Relaxed structures: P63/mmc La(0001) on P63/mmc BN(0001)

4 cells of La(0001) on 9 of BN(0001), with [1-210] along [11-20]; the film is strained by +0.1% and +0.1% in the plane and +0.1% along its normal. The learned potential PET-MAD placed the film on the substrate, for up to three pairs of terminations. DFT then relaxed up to 6 Å on each side of the interface, with the rest of the substrate held and the rest of the film rigid, and the same atoms of each slab alone.

The interface (B54La16N54), relaxed in r2SCAN+rVV10:
124
Lattice="7.5069 0 0 -3.7534 6.5011 0 0 0 43.2" pbc="T T F"
N 1.268 0.723 7.565
N 3.77 0.723 7.565
N 6.272 0.723 7.565
B 0.017 1.445 7.565
B 2.519 1.445 7.565
B 5.021 1.445 7.565
N 0.016 2.89 7.565
N 2.519 2.89 7.565
N 5.021 2.89 7.565
B -1.234 3.612 7.565
B 1.268 3.612 7.565
B 3.77 3.612 7.565
N -1.235 5.057 7.565
N 1.268 5.057 7.565
N 3.77 5.057 7.565
B -2.486 5.779 7.565
B 0.017 5.779 7.565
B 2.519 5.779 7.565
B 1.242 0.713 10.888
B 3.744 0.713 10.888
B 6.246 0.713 10.888
N -0.01 1.436 10.888
N 2.493 1.436 10.888
N 4.995 1.436 10.888
B -0.01 2.88 10.888
B 2.493 2.88 10.888
B 4.995 2.88 10.888
N -1.261 3.603 10.888
N 1.241 3.603 10.888
N 3.744 3.603 10.888
B -1.261 5.047 10.888
B 1.242 5.047 10.888
B 3.744 5.047 10.888
N -2.512 5.77 10.888
N -0.01 5.77 10.888
N 2.492 5.77 10.888
N 1.251 0.722 14.257
N 3.753 0.722 14.257
N 6.256 0.722 14.257
B 0 1.445 14.257
B 2.502 1.445 14.257
B 5.005 1.445 14.257
N 0 2.889 14.257
N 2.502 2.889 14.257
N 5.005 2.889 14.257
B -1.251 3.612 14.257
B 1.251 3.612 14.257
B 3.753 3.612 14.257
N -1.251 5.056 14.257
N 1.251 5.056 14.257
N 3.753 5.056 14.257
B -2.502 5.779 14.257
B 0 5.779 14.257
B 2.502 5.779 14.257
B 1.251 0.722 17.492
B 3.753 0.722 17.492
B 6.256 0.722 17.492
N 0 1.445 17.492
N 2.502 1.445 17.492
N 5.005 1.445 17.492
B 0 2.889 17.492
B 2.502 2.889 17.492
B 5.005 2.889 17.492
N -1.251 3.612 17.492
N 1.251 3.612 17.492
N 3.753 3.612 17.492
B -1.251 5.056 17.492
B 1.251 5.056 17.492
B 3.753 5.056 17.492
N -2.502 5.779 17.492
N 0 5.779 17.492
N 2.502 5.779 17.492
N 0 2.889 20.742
N 2.502 2.889 20.743
B 1.251 3.611 20.739
N 1.251 5.056 20.742
N 1.251 0.722 20.761
N 3.753 0.722 20.76
N 6.255 0.722 20.759
B -0.001 1.444 20.754
B 2.502 1.444 20.755
B 5.004 1.445 20.759
N 5.004 2.889 20.76
B -1.252 3.611 20.755
B 3.753 3.612 20.755
N -1.251 5.056 20.761
N 3.753 5.057 20.761
B -2.502 5.778 20.761
B 0 5.779 20.755
B 2.502 5.779 20.754
B -0.008 2.898 23.845
B 2.489 2.898 23.845
N 1.241 3.619 23.784
B 1.24 5.062 23.844
N -0.01 1.462 23.982
N 2.49 1.464 23.991
N -1.252 3.613 23.991
N 3.732 3.614 23.989
N -0.001 5.781 23.991
N 2.483 5.78 23.981
B 1.24 0.741 24.101
B 3.733 0.725 24.132
B 6.254 0.725 24.114
B 4.993 2.908 24.132
B -1.251 5.057 24.112
B 3.732 5.059 24.102
N 4.995 1.452 24.178
N -2.513 5.786 24.195
La -0.74 2.477 26.599
La 3.181 2.504 26.613
La 1.243 5.903 26.599
La -2.477 5.771 27.061
La 4.955 1.46 29.724
La 1.217 1.485 29.815
La -0.59 4.671 29.8
La 3.078 4.702 29.817
La -0.61 2.522 32.783
La 3.143 2.522 32.783
La -2.487 5.772 32.783
La 1.267 5.772 32.783
La 3.135 0.351 35.549
La 6.888 0.351 35.549
La 1.258 3.601 35.549
La 5.011 3.601 35.549

The strained slab of P63/mmc La(0001) alone (La16), relaxed in r2SCAN+rVV10:
16
Lattice="7.5069 0 0 -3.7534 6.5011 0 0 0 22.4" pbc="T T F"
La -0.607 2.562 6.893
La 3.082 2.567 6.887
La -2.494 5.791 6.886
La 1.244 5.769 6.886
La 5.006 1.474 9.679
La -0.613 4.722 9.747
La 3.142 4.724 9.749
La 1.261 1.452 9.753
La -0.604 2.55 12.816
La 3.149 2.55 12.816
La -2.481 5.8 12.816
La 1.272 5.8 12.816
La 3.14 0.379 15.582
La 6.894 0.379 15.582
La 1.264 3.629 15.582
La 5.017 3.629 15.582
